Relaxed point defects in Mn2TiSi (Fm-3m)

Each is one defect in a periodic cell, named by the atoms that it adds and removes. Nearby atoms may have rearranged, and its site needn't be the most stable one. Unless it was free, the lattice is the bulk crystal's, which may come from another functional.

One interstitial H atom (HMn16Si8Ti8, net moment 15 μB), relaxed in r2SCAN with the lattice free:
33
Lattice="0.0164 -5.7677 -5.7617 -0.0164 -5.7677 5.7617 -5.7467 0 -5.7453" pbc="T T T"
Mn -4.302 -7.19 -7.162
Mn -4.302 -4.346 -7.162
Si -2.855 -8.66 -5.721
Ti -2.854 -5.768 -5.718
Si -0.071 -5.768 -5.65
Si -2.855 -2.876 -5.721
Mn -4.309 -10.098 -4.278
Mn -4.31 -7.208 -4.291
Mn -1.437 -7.22 -4.281
Mn -4.31 -4.328 -4.291
Mn -1.437 -4.315 -4.281
Mn -4.309 -1.438 -4.278
Ti -2.86 -8.66 -2.856
Si 0.004 -8.659 -2.862
Si -2.843 -5.768 -2.874
Ti 0.002 -5.768 -2.866
Ti -2.86 -2.876 -2.856
Si 0.004 -2.877 -2.862
Mn -1.438 -10.099 -1.407
Mn -4.295 -7.295 -1.426
Mn -1.426 -7.207 -1.407
Mn -1.426 -4.329 -1.407
Mn -4.295 -4.241 -1.426
Mn -1.438 -1.437 -1.407
H -4.504 -5.768 -1.086
Ti -0.002 -8.667 0.03
Ti -2.87 -5.768 0.048
Si -0.017 -5.768 0.046
Ti -0.002 -2.869 0.03
Mn -1.436 -7.209 1.471
Mn -1.436 -4.327 1.471
Si -2.865 -5.768 2.895
Ti -0.012 -5.768 2.91
